Relaxed structures: Hg0.625Cd0.375Te/CdSe0.125Te0.875 on CdTe(001)

Each layer is strained to the substrate's lattice, and an alloy is one quasirandom cell.

A superlattice of the two layers (Cd31Hg17Se4Te44), relaxed in r2SCAN:
96
Lattice="9.232 0 0 0 9.232 0 0 0 38.83" pbc="T T T"
Cd 4.594 4.517 0.721
Hg 0 0.016 0.832
Hg 4.614 0.04 0.798
Hg 0.021 4.6 0.797
Te 2.318 0.022 2.449
Te 6.912 0.022 2.439
Te 2.332 4.596 2.425
Te 6.9 4.598 2.38
Hg 6.906 6.91 4.035
Hg 2.309 2.315 4.096
Hg 6.922 2.327 4.078
Hg 2.325 6.92 4.05
Te 4.621 2.312 5.734
Te 9.226 2.316 5.722
Te 4.62 6.92 5.715
Te 9.227 6.919 5.676
Cd 9.228 4.63 7.344
Cd 4.622 9.227 7.348
Hg 9.231 9.22 7.341
Cd 4.621 4.621 7.357
Te 2.305 4.62 8.976
Te 6.928 4.62 8.989
Te 2.311 9.229 8.984
Te 6.921 9.229 8.994
Hg 2.309 2.311 10.628
Cd 6.923 2.309 10.623
Hg 2.309 6.922 10.633
Cd 6.923 6.923 10.628
Te 4.624 2.318 12.273
Te 9.226 2.313 12.262
Te 4.624 6.914 12.273
Te 9.226 6.92 12.263
Hg 0 0 13.897
Cd 4.624 4.618 13.927
Hg 9.218 4.617 13.917
Hg 4.618 9.231 13.909
Te 2.304 4.622 15.54
Te 2.303 9.228 15.532
Te 6.93 9.228 15.546
Te 6.924 4.622 15.589
Hg 2.303 2.308 17.165
Hg 6.928 2.287 17.207
Hg 2.29 6.926 17.184
Hg 6.941 6.947 17.225
Te 0.02 2.282 18.835
Te 4.595 2.282 18.82
Te 4.596 6.953 18.829
Te 0.02 6.952 18.882
Cd 0.01 4.595 20.444
Cd 4.609 4.617 20.397
Cd 0.105 0.025 20.539
Cd 4.513 0.004 20.495
Te 6.905 0.026 22.027
Te 6.905 4.589 22.038
Se 2.329 0.029 22.057
Te 2.33 4.595 22.055
Cd 2.321 7.02 23.535
Cd 2.402 2.222 23.629
Cd 6.918 6.93 23.611
Cd 6.822 2.299 23.703
Te 0.015 2.294 25.18
Se 4.594 2.295 25.198
Te 0.022 6.938 25.188
Te 4.599 6.937 25.206
Cd 4.617 0.095 26.74
Cd 4.61 4.521 26.718
Cd 9.229 0.006 26.824
Cd 0.007 4.61 26.798
Te 2.329 0.013 28.403
Te 6.902 0.013 28.408
Te 2.33 4.603 28.398
Te 6.905 4.603 28.404
Cd 2.306 2.311 30.039
Cd 2.315 6.922 30.016
Cd 6.918 6.931 30.042
Cd 6.927 2.301 30.062
Te 0.014 2.288 31.677
Te 4.603 2.288 31.674
Te 0.015 6.945 31.677
Te 4.602 6.947 31.67
Cd 4.522 -0.001 33.34
Cd 0.006 4.608 33.282
Cd 4.61 4.619 33.255
Cd 0.097 0.011 33.36
Se 2.323 0.03 34.879
Te 6.912 0.026 34.872
Te 2.322 4.595 34.899
Te 6.91 4.588 34.89
Cd 2.311 7.029 36.359
Cd 2.425 2.213 36.467
Cd 6.922 6.932 36.452
Cd 6.798 2.295 36.56
Te 0.02 2.29 37.998
Te 0.026 6.943 38.028
Te 4.589 6.927 38.031
Se 4.586 2.283 38.051
